Relaxed structures: InAs/AlAs0.5Sb0.5 on InAs(001)

Each layer is strained to the substrate's lattice, and an alloy is one quasirandom cell.

A superlattice of the two layers (Al24As38In24Sb10), relaxed in r2SCAN:
96
Lattice="8.6069 0 0 0 8.6069 0 0 0 35.4455" pbc="T T T"
In 0.002 4.293 0.643
In 8.582 0.012 0.681
In 4.328 0.074 0.746
In 4.301 4.221 0.706
As 2.135 0.015 2.219
As 2.134 4.286 2.215
As 6.471 4.287 2.214
As 6.473 0.017 2.266
In 2.151 6.454 3.74
In 2.129 2.151 3.774
In 6.476 2.165 3.789
In 6.456 6.442 3.754
As 0.003 2.155 5.332
As 4.299 2.155 5.291
As 0.004 6.451 5.288
As 4.3 6.451 5.285
In 0.002 4.314 6.844
In 4.301 4.304 6.83
In 0 8.595 6.839
In 4.303 8.605 6.824
As 2.155 4.306 8.369
As 6.452 4.306 8.371
As 2.155 8.604 8.368
As 6.451 8.603 8.37
In 2.153 2.153 9.9
In 6.455 2.151 9.906
In 2.153 6.453 9.904
In 6.454 6.455 9.91
As 0.004 2.155 11.44
As 4.3 2.155 11.441
As 0.004 6.451 11.442
As 4.299 6.451 11.438
In 0.015 0 12.97
In 0 4.303 12.985
In 4.303 4.306 12.98
In 4.29 8.603 12.965
As 2.155 4.309 14.524
As 6.452 4.309 14.518
As 2.156 8.602 14.525
As 6.452 8.602 14.47
In 6.44 2.127 16.012
In 6.458 6.481 16.032
In 2.165 2.154 16.053
In 2.151 6.453 16.074
As 4.323 2.138 17.608
As 8.586 2.136 17.558
As 4.325 6.471 17.609
As 8.588 6.469 17.607
Al 8.515 4.277 18.843
Al 4.315 0 18.936
Al 8.595 0.024 18.903
Al 4.404 4.306 18.879
As 2.133 0.019 20.246
As 6.471 0.013 20.25
Sb 2.139 4.294 20.302
As 6.476 4.287 20.268
Al 6.467 2.135 21.619
Al 6.54 6.466 21.561
Al 2.145 2.028 21.725
Al 2.048 6.59 21.67
As 4.341 2.101 23.004
As 8.573 2.115 23.007
As 8.562 6.498 23.021
Sb 4.33 6.485 23.068
Al 8.595 4.297 24.296
Al 8.499 0.015 24.406
Al 4.309 4.158 24.411
Al 4.427 0.126 24.522
Sb 2.123 0.04 25.909
As 6.502 0.052 25.901
Sb 2.111 4.257 25.909
Sb 6.49 4.272 25.917
Al 6.465 6.59 27.292
Al 6.572 2.036 27.412
Al 2.151 6.456 27.411
Al 2.017 2.143 27.531
Sb 4.335 2.118 28.906
As 8.556 2.106 28.921
Sb 4.35 6.497 28.912
Sb 8.568 6.484 28.913
Al 8.48 4.181 30.303
Al 8.593 0.108 30.417
Al 4.449 4.3 30.411
Al 4.31 0.012 30.525
As 2.111 0.046 31.8
As 6.492 0.033 31.814
Sb 2.123 4.278 31.755
As 6.504 4.266 31.82
Al 6.58 6.463 33.097
Al 6.465 2.138 33.206
Al 2.015 6.561 33.152
Al 2.149 2.067 33.263
As 4.321 2.128 34.537
As 8.596 2.134 34.543
Sb 4.312 6.47 34.505
As 8.586 6.476 34.553
